Relaxed structures from a DFT study of interstitial W at the 30° Shockley partial in Si (Fd-3m)

They can include metastable forms and reference structures, such as a clean host or a free molecule. Learned potentials proposed many of the starting structures, and made any amorphous part.

The defect in the dipole's cell (Si576W), relaxed in r2SCAN:
577
Lattice="20.5541 -18.8822 0.9265 19.5229 18.8822 -0.7957 0 0 15.3992" pbc="T T T"
Si 12.003 9.023 -0.334
Si 27.567 9.825 -0.267
Si 25.383 6.672 -0.18
Si 25.363 9.02 -0.187
Si 14.234 9.817 -0.199
Si 14.233 12.186 -0.167
Si 16.551 3.533 -0.085
Si 23.227 3.53 -0.077
Si 16.5 5.89 -0.149
Si 23.173 5.883 -0.128
Si 18.726 6.668 -0.123
Si 18.707 9.025 -0.137
Si 20.931 9.806 -0.134
Si 20.938 12.163 -0.103
Si 16.485 12.949 -0.108
Si 23.158 12.949 -0.131
Si 16.565 15.307 -0.061
Si 23.194 15.306 -0.066
Si 21.019 2.74 -0.049
Si 18.806 16.107 -0.019
Si 12.38 -0.411 0.139
Si 18.915 -0.398 0.079
Si 14.552 0.389 0.067
Si 21.119 0.386 0.057
Si 25.755 -2.75 0.243
Si 12.422 -2.778 0.264
Si 28.086 -6.638 0.421
Si 10.289 -6.035 0.434
Si 10.284 -3.727 0.435
Si 30.314 -3.371 0.386
Si 30.303 -5.785 0.513
Si 8.049 -6.726 0.554
Si 5.878 -2.773 0.67
Si 32.547 -2.65 0.745
Si 5.952 -0.392 0.848
Si 3.788 0.41 0.94
Si 39.552 -0.406 1.065
Si 37.365 0.407 1.112
Si 4.064 2.765 1.162
Si 6.333 3.531 1.242
Si 32.836 -0.366 1.293
Si 6.376 5.896 1.319
Si 33.119 3.609 1.433
Si 33.135 5.947 1.478
Si 8.626 6.648 1.519
Si 30.911 2.875 1.649
Si 28.701 6.717 1.605
Si 28.688 9.055 1.629
Si 10.88 9.802 1.569
Si 9.186 -0.624 1.716
Si 10.95 2.695 1.68
Si 13.138 5.88 1.682
Si 26.506 5.897 1.732
Si 15.356 9.036 1.741
Si 24.254 9.799 1.749
Si 24.351 2.744 1.847
Si 13.174 3.517 1.762
Si 26.549 3.545 1.778
Si 19.843 5.881 1.81
Si 15.367 6.672 1.76
Si 22.061 6.664 1.799
Si 22.038 9.017 1.787
Si 17.589 9.811 1.785
Si 24.254 12.148 1.774
Si 17.601 12.171 1.817
Si 19.833 12.954 1.83
Si 28.858 -0.385 1.919
Si 24.479 0.39 1.93
Si 17.68 2.744 1.862
Si 19.898 3.527 1.865
Si 19.888 15.311 1.9
Si 22.113 16.108 1.883
Si 15.597 -0.4 2.04
Si 22.274 -0.401 1.972
Si 11.246 0.368 2.036
Si 17.802 0.391 2.002
Si 17.966 -16.108 2.092
Si 20.192 -15.316 2.076
Si 20.24 -12.96 2.149
Si 20.176 -3.535 2.11
Si 15.725 -2.754 2.126
Si 22.393 -2.754 2.113
Si 15.823 -12.156 2.203
Si 22.47 -12.177 2.166
Si 15.822 -9.807 2.228
Si 22.486 -9.818 2.195
Si 18.038 -9.025 2.191
Si 24.718 -9.041 2.244
Si 18.015 -6.673 2.178
Si 24.702 -6.679 2.224
Si 13.57 -5.905 2.241
Si 20.232 -5.89 2.168
Si 13.527 -3.552 2.191
Si 26.917 -3.541 2.195
Si 11.388 -9.065 2.346
Si 26.929 -5.896 2.311
Si 9.17 -2.884 2.326
Si 29.126 -2.7 2.309
Si 30.905 0.617 2.268
Si 29.187 -9.849 2.401
Si 11.375 -6.727 2.369
Si 31.429 -6.721 2.516
Si 6.942 -5.956 2.498
W 31.49 -4.271 2.55
Si 6.961 -3.618 2.545
Si 33.713 -5.899 2.703
Si 7.257 0.366 2.696
Si 33.809 -3.507 2.765
Si 36.052 -2.741 2.797
Si 2.717 -0.405 2.858
Si 0.526 0.4 2.91
Si 36.302 -0.392 3.039
Si 34.131 0.393 3.141
Si 7.478 2.707 3.151
Si 34.207 2.773 3.31
Si 32.028 6.716 3.422
Si 9.749 3.434 3.536
Si 29.792 3.717 3.539
Si 9.753 5.827 3.479
Si 29.788 6.025 3.541
Si 11.999 9.033 3.545
Si 11.99 6.65 3.58
Si 27.582 9.81 3.582
Si 14.318 2.736 3.728
Si 27.654 2.766 3.701
Si 16.494 5.885 3.701
Si 23.183 5.882 3.72
Si 18.721 6.666 3.727
Si 25.394 6.673 3.667
Si 18.707 9.024 3.712
Si 25.369 9.024 3.662
Si 14.234 9.824 3.655
Si 20.931 9.808 3.715
Si 14.253 12.196 3.709
Si 20.944 12.165 3.743
Si 16.496 12.956 3.749
Si 23.167 12.951 3.715
Si 27.701 0.397 3.808
Si 21.028 2.742 3.798
Si 16.544 3.527 3.766
Si 23.236 3.528 3.77
Si 16.544 15.314 3.819
Si 23.216 15.309 3.778
Si 18.787 16.109 3.837
Si 18.957 -0.395 3.917
Si 25.529 -0.401 3.9
Si 14.439 0.386 3.947
Si 21.162 0.389 3.894
Si 21.274 -16.115 3.995
Si 16.888 -15.308 4.044
Si 23.516 -15.323 4.021
Si 19.056 -2.749 4.024
Si 12.226 -0.428 4.045
Si 16.921 -12.953 4.11
Si 23.573 -12.965 4.095
Si 19.139 -12.169 4.084
Si 19.146 -9.813 4.113
Si 21.37 -9.032 4.117
Si 21.349 -6.676 4.103
Si 16.902 -5.892 4.104
Si 23.574 -5.897 4.133
Si 16.848 -3.539 4.051
Si 23.528 -3.541 4.057
Si 12.415 -2.774 4.121
Si 25.752 -2.749 4.08
Si 25.814 -12.193 4.162
Si 12.509 -9.834 4.243
Si 25.838 -9.828 4.183
Si 14.713 -9.028 4.163
Si 14.692 -6.679 4.154
Si 28.075 -9.049 4.304
Si 28.079 -6.676 4.253
Si 10.245 -5.915 4.291
Si 10.225 -3.554 4.298
Si 8.046 -6.726 4.405
Si 30.316 -5.906 4.43
Si 30.271 -3.469 4.411
Si 5.919 -2.792 4.512
Si 6.132 -0.429 4.635
Si 32.634 -2.771 4.705
Si 3.925 0.392 4.744
Si 30.94 0.619 4.717
Si 32.971 -0.423 5.012
Si 39.496 -0.406 4.958
Si 37.306 0.401 5.03
Si 4.083 2.756 5.002
Si 6.346 3.519 5.077
Si 6.385 5.887 5.161
Si 33.134 3.617 5.253
Si 33.141 5.953 5.324
Si 30.933 2.87 5.371
Si 8.631 6.645 5.366
Si 10.88 9.827 5.448
Si 10.923 2.681 5.545
Si 13.128 5.87 5.537
Si 28.697 6.721 5.504
Si 28.688 9.058 5.503
Si 13.159 3.502 5.616
Si 26.544 3.543 5.629
Si 26.501 5.897 5.589
Si 15.362 6.663 5.61
Si 22.062 6.664 5.643
Si 15.358 9.027 5.588
Si 22.038 9.016 5.635
Si 17.591 9.807 5.634
Si 24.253 9.798 5.597
Si 24.249 12.146 5.628
Si 28.981 -0.339 5.672
Si 17.684 2.746 5.707
Si 24.346 2.743 5.704
Si 19.9 3.528 5.712
Si 19.845 5.882 5.657
Si 17.615 12.167 5.666
Si 19.844 12.952 5.679
Si 19.894 15.31 5.743
Si 22.123 16.108 5.721
Si 15.632 -0.4 5.845
Si 22.25 -0.402 5.85
Si 17.828 0.393 5.821
Si 24.447 0.389 5.823
Si 20.184 -15.317 5.936
Si 17.956 -16.112 5.956
Si 20.236 -12.959 6.003
Si 15.827 -12.153 6.048
Si 22.466 -12.173 6.02
Si 22.486 -9.814 6.047
Si 18.039 -9.024 6.043
Si 18.013 -6.672 6.032
Si 20.23 -5.89 6.021
Si 13.533 -3.556 6.039
Si 20.176 -3.536 5.961
Si 15.729 -2.754 5.967
Si 22.393 -2.755 5.964
Si 11.09 0.349 5.986
Si 15.823 -9.805 6.078
Si 24.719 -9.035 6.096
Si 24.711 -6.671 6.074
Si 13.575 -5.908 6.083
Si 26.947 -5.887 6.149
Si 26.891 -3.519 6.055
Si 11.388 -9.068 6.172
Si 11.378 -6.731 6.17
Si 29.108 -2.658 6.2
Si 29.202 -9.856 6.255
Si 9.144 -2.874 6.304
Si 31.467 -6.682 6.355
Si 6.936 -5.959 6.353
Si 6.944 -3.622 6.423
Si 33.701 -5.912 6.555
Si 33.752 -3.554 6.617
Si 36.003 -2.77 6.685
Si 2.78 -0.405 6.656
Si 0.588 0.398 6.723
Si 7.091 0.394 6.65
Si 36.151 -0.404 6.933
Si 9.142 -0.621 6.96
Si 33.938 0.406 7.032
Si 7.448 2.724 7.021
Si 34.156 2.773 7.16
Si 9.746 5.828 7.334
Si 32.03 6.717 7.271
Si 9.733 3.441 7.393
Si 29.851 3.547 7.377
Si 29.831 5.907 7.384
Si 11.987 6.641 7.437
Si 11.998 9.017 7.394
Si 27.567 9.825 7.433
Si 16.501 5.889 7.55
Si 25.383 6.671 7.518
Si 25.362 9.02 7.512
Si 14.237 9.803 7.506
Si 14.268 12.168 7.543
Si 27.847 0.422 7.624
Si 14.332 2.737 7.575
Si 21.019 2.741 7.649
Si 27.66 2.768 7.55
Si 16.551 3.533 7.614
Si 23.227 3.53 7.621
Si 23.173 5.883 7.571
Si 18.726 6.668 7.576
Si 18.708 9.025 7.563
Si 20.932 9.806 7.565
Si 20.942 12.163 7.597
Si 23.16 12.949 7.568
Si 16.507 12.95 7.594
Si 23.194 15.305 7.633
Si 25.635 -0.396 7.724
Si 16.57 15.309 7.662
Si 18.808 16.106 7.686
Si 21.29 -16.115 7.839
Si 12.38 -0.41 7.839
Si 18.914 -0.397 7.777
Si 14.552 0.39 7.766
Si 21.119 0.387 7.755
Si 16.858 -15.32 7.898
Si 23.53 -15.323 7.862
Si 23.581 -12.964 7.939
Si 19.13 -12.175 7.936
Si 16.839 -3.537 7.901
Si 23.525 -3.537 7.911
Si 19.046 -2.751 7.874
Si 25.749 -2.747 7.95
Si 16.907 -12.961 7.962
Si 25.824 -12.194 8.006
Si 19.144 -9.817 7.963
Si 25.845 -9.824 8.031
Si 14.707 -9.032 8.013
Si 21.368 -9.033 7.969
Si 14.681 -6.683 8.007
Si 21.352 -6.675 7.953
Si 16.892 -5.891 7.955
Si 23.578 -5.895 7.982
Si 12.422 -2.778 7.964
Si 12.493 -9.819 8.093
Si 28.089 -6.662 8.107
Si 10.288 -6.035 8.133
Si 10.284 -3.727 8.134
Si 28.084 -9.043 8.152
Si 30.328 -5.847 8.221
Si 30.34 -3.456 8.16
Si 8.048 -6.726 8.254
Si 5.878 -2.773 8.369
Si 32.608 -2.721 8.527
Si 5.953 -0.392 8.548
Si 3.789 0.41 8.64
Si 39.551 -0.408 8.766
Si 37.359 0.397 8.818
Si 4.065 2.764 8.862
Si 6.333 3.531 8.943
Si 32.823 -0.38 8.979
Si 6.377 5.895 9.019
Si 33.116 3.604 9.129
Si 33.134 5.944 9.176
Si 8.627 6.648 9.22
Si 30.907 2.874 9.347
Si 28.7 6.719 9.306
Si 28.688 9.057 9.329
Si 10.878 9.838 9.285
Si 9.187 -0.624 9.415
Si 10.95 2.694 9.381
Si 13.138 5.877 9.387
Si 26.504 5.9 9.431
Si 15.361 9.027 9.444
Si 24.255 9.799 9.448
Si 24.349 2.746 9.546
Si 13.175 3.514 9.464
Si 26.545 3.549 9.479
Si 19.843 5.881 9.509
Si 15.369 6.666 9.462
Si 22.061 6.664 9.498
Si 22.039 9.017 9.487
Si 17.592 9.808 9.486
Si 24.254 12.148 9.475
Si 17.611 12.167 9.52
Si 19.84 12.953 9.532
Si 28.832 -0.378 9.633
Si 24.475 0.392 9.63
Si 17.68 2.744 9.561
Si 19.898 3.526 9.565
Si 19.894 15.31 9.602
Si 22.117 16.107 9.583
Si 15.597 -0.4 9.739
Si 22.27 -0.4 9.671
Si 11.247 0.368 9.736
Si 17.803 0.391 9.701
Si 17.963 -16.116 9.794
Si 20.189 -15.319 9.777
Si 20.239 -12.962 9.849
Si 20.171 -3.536 9.808
Si 15.725 -2.754 9.825
Si 22.385 -2.753 9.811
Si 15.821 -12.158 9.902
Si 22.469 -12.178 9.867
Si 15.821 -9.809 9.928
Si 22.486 -9.819 9.896
Si 18.036 -9.026 9.891
Si 24.719 -9.04 9.944
Si 18.013 -6.674 9.878
Si 24.709 -6.678 9.923
Si 13.57 -5.905 9.941
Si 20.23 -5.89 9.868
Si 13.527 -3.552 9.89
Si 26.901 -3.528 9.913
Si 11.387 -9.065 10.047
Si 26.941 -5.891 10.004
Si 9.17 -2.884 10.026
Si 29.127 -2.705 10.003
Si 30.892 0.613 9.956
Si 29.202 -9.851 10.106
Si 11.375 -6.727 10.069
Si 31.451 -6.662 10.183
Si 6.943 -5.957 10.199
Si 6.961 -3.618 10.244
Si 33.7 -5.906 10.374
Si 33.749 -3.541 10.437
Si 7.258 0.366 10.397
Si 36.017 -2.775 10.515
Si 2.717 -0.406 10.558
Si 0.527 0.399 10.61
Si 36.29 -0.42 10.737
Si 34.124 0.379 10.83
Si 7.478 2.707 10.851
Si 34.199 2.761 11.005
Si 32.028 6.715 11.121
Si 9.748 3.435 11.237
Si 29.792 3.716 11.238
Si 9.754 5.827 11.18
Si 29.788 6.025 11.24
Si 11.992 9.036 11.241
Si 11.988 6.653 11.283
Si 27.582 9.81 11.283
Si 14.32 2.733 11.428
Si 27.65 2.776 11.403
Si 16.496 5.883 11.403
Si 23.183 5.882 11.42
Si 18.722 6.665 11.427
Si 25.393 6.675 11.367
Si 18.708 9.022 11.412
Si 25.368 9.024 11.362
Si 14.232 9.814 11.354
Si 20.932 9.807 11.415
Si 14.252 12.183 11.385
Si 20.945 12.164 11.446
Si 16.495 12.955 11.445
Si 23.168 12.951 11.417
Si 27.689 0.411 11.52
Si 21.027 2.742 11.498
Si 16.545 3.525 11.467
Si 23.235 3.528 11.471
Si 16.552 15.314 11.514
Si 23.218 15.309 11.479
Si 18.791 16.107 11.538
Si 18.956 -0.395 11.617
Si 25.52 -0.397 11.603
Si 14.44 0.384 11.647
Si 21.161 0.389 11.595
Si 21.276 -16.115 11.695
Si 16.882 -15.315 11.742
Si 23.518 -15.321 11.72
Si 19.054 -2.749 11.724
Si 12.226 -0.429 11.746
Si 16.917 -12.959 11.809
Si 23.576 -12.962 11.795
Si 19.136 -12.173 11.783
Si 19.144 -9.816 11.812
Si 21.367 -9.034 11.817
Si 21.348 -6.677 11.802
Si 16.901 -5.892 11.803
Si 23.574 -5.898 11.831
Si 16.847 -3.539 11.75
Si 23.513 -3.542 11.755
Si 12.415 -2.775 11.821
Si 25.729 -2.745 11.79
Si 25.818 -12.186 11.861
Si 12.508 -9.835 11.942
Si 25.844 -9.819 11.883
Si 14.712 -9.029 11.862
Si 14.692 -6.68 11.854
Si 28.084 -9.038 12.002
Si 28.093 -6.659 11.96
Si 10.245 -5.915 11.991
Si 10.225 -3.554 11.998
Si 30.348 -3.454 11.986
Si 8.046 -6.726 12.106
Si 30.332 -5.841 12.069
Si 5.92 -2.792 12.212
Si 6.133 -0.429 12.335
Si 32.635 -2.736 12.356
Si 3.925 0.393 12.443
Si 30.933 0.609 12.411
Si 32.983 -0.407 12.728
Si 39.494 -0.407 12.655
Si 37.302 0.396 12.72
Si 4.084 2.757 12.701
Si 6.348 3.522 12.776
Si 6.387 5.891 12.86
Si 33.133 3.611 12.951
Si 33.14 5.948 13.022
Si 30.933 2.862 13.068
Si 8.632 6.652 13.065
Si 10.873 9.861 13.135
Si 10.923 2.681 13.245
Si 13.129 5.866 13.233
Si 28.698 6.721 13.204
Si 28.688 9.058 13.203
Si 13.16 3.499 13.315
Si 26.543 3.547 13.332
Si 26.5 5.9 13.29
Si 15.362 6.662 13.311
Si 22.063 6.664 13.344
Si 15.356 9.026 13.288
Si 22.038 9.016 13.335
Si 17.59 9.805 13.333
Si 24.253 9.798 13.298
Si 24.25 12.146 13.329
Si 28.974 -0.348 13.369
Si 17.685 2.745 13.408
Si 24.346 2.744 13.406
Si 19.901 3.528 13.413
Si 19.846 5.882 13.357
Si 17.605 12.164 13.366
Si 19.837 12.951 13.379
Si 19.897 15.309 13.441
Si 22.125 16.108 13.422
Si 15.632 -0.401 13.545
Si 17.828 0.393 13.522
Si 24.445 0.39 13.529
Si 20.182 -15.318 13.634
Si 22.248 -0.402 13.552
Si 17.955 -16.116 13.653
Si 20.235 -12.96 13.702
Si 15.825 -12.154 13.747
Si 22.465 -12.173 13.719
Si 22.485 -9.814 13.746
Si 18.037 -9.025 13.742
Si 18.012 -6.673 13.731
Si 20.229 -5.891 13.72
Si 13.533 -3.556 13.739
Si 20.173 -3.537 13.662
Si 26.892 -3.514 13.744
Si 15.73 -2.755 13.668
Si 22.388 -2.755 13.666
Si 11.089 0.349 13.686
Si 15.822 -9.806 13.777
Si 24.718 -9.033 13.794
Si 24.713 -6.671 13.771
Si 13.575 -5.908 13.783
Si 29.112 -2.679 13.795
Si 11.388 -9.069 13.871
Si 11.379 -6.732 13.87
Si 26.946 -5.879 13.853
Si 29.203 -9.845 13.955
Si 31.45 -6.632 14.049
Si 9.144 -2.874 14.004
Si 6.936 -5.959 14.054
Si 6.944 -3.622 14.124
Si 33.694 -5.892 14.227
Si 33.735 -3.531 14.298
Si 7.091 0.394 14.35
Si 35.995 -2.762 14.367
Si 2.78 -0.405 14.355
Si 0.587 0.4 14.419
Si 36.155 -0.399 14.63
Si 9.142 -0.621 14.66
Si 33.948 0.42 14.74
Si 7.448 2.724 14.72
Si 34.159 2.783 14.863
Si 9.745 5.831 15.031
Si 32.031 6.715 14.97
Si 9.732 3.442 15.092
Si 29.853 3.542 15.076
Si 29.832 5.904 15.083
Si 11.986 6.643 15.128
Si 27.662 2.764 15.249
Si 27.854 0.418 15.321
Si 14.332 2.736 15.274
Si 25.641 -0.398 15.425
Si 21.291 -16.114 15.537
Si 16.861 -15.315 15.595
Si 23.531 -15.321 15.56
Si 23.583 -12.961 15.638
Si 19.131 -12.173 15.635
Si 16.839 -3.538 15.602
Si 23.529 -3.536 15.608
Si 19.047 -2.751 15.575
Si 16.908 -12.958 15.66
Si 25.826 -12.188 15.705
Si 19.145 -9.816 15.662
Si 25.847 -9.817 15.729
Si 14.707 -9.033 15.713
Si 21.369 -9.032 15.667
Si 14.682 -6.683 15.706
Si 21.353 -6.675 15.651
Si 16.892 -5.891 15.655
Si 23.578 -5.894 15.679
Si 12.494 -9.82 15.792
Si 28.084 -9.024 15.847
